Relaxed crystal structures

Sb4As2Se3 (P-3m1), relaxed in HSE06+D3:
{"group": "P-3m1", "cell": {"a": 3.992, "c": 15.863}, "sites": [["Sb", "2c", 0, 0, 0.3277], ["Sb", "2d", "1/3", "2/3", 0.1162], ["As", "2d", "1/3", "2/3", 0.787], ["Se", "1a", 0, 0, 0], ["Se", "2d", "1/3", "2/3", 0.4233]]}

Bi4Sb2Se3 (P-3m1), relaxed in HSE06+D3:
{"group": "P-3m1", "cell": {"a": 4.235, "c": 16.416}, "sites": [["Bi", "2c", 0, 0, 0.3424], ["Bi", "2d", "1/3", "2/3", 0.1112], ["Sb", "2d", "1/3", "2/3", 0.7834], ["Se", "1a", 0, 0, 0], ["Se", "2d", "1/3", "2/3", 0.4308]]}

Bi4As2Te3 (P-3m1), relaxed in HSE06+D3:
{"group": "P-3m1", "cell": {"a": 4.228, "c": 16.873}, "sites": [["Bi", "2c", 0, 0, 0.3203], ["Bi", "2d", "1/3", "2/3", 0.1216], ["As", "2d", "1/3", "2/3", 0.7885], ["Te", "1a", 0, 0, 0], ["Te", "2d", "1/3", "2/3", 0.4242]]}

Sb4As2S3 (P-3m1), relaxed in HSE06+D3:
{"group": "P-3m1", "cell": {"a": 3.92, "c": 15.532}, "sites": [["Sb", "2c", 0, 0, 0.3336], ["Sb", "2d", "1/3", "2/3", 0.1127], ["As", "2d", "1/3", "2/3", 0.7868], ["S", "1a", 0, 0, 0], ["S", "2d", "1/3", "2/3", 0.4203]]}
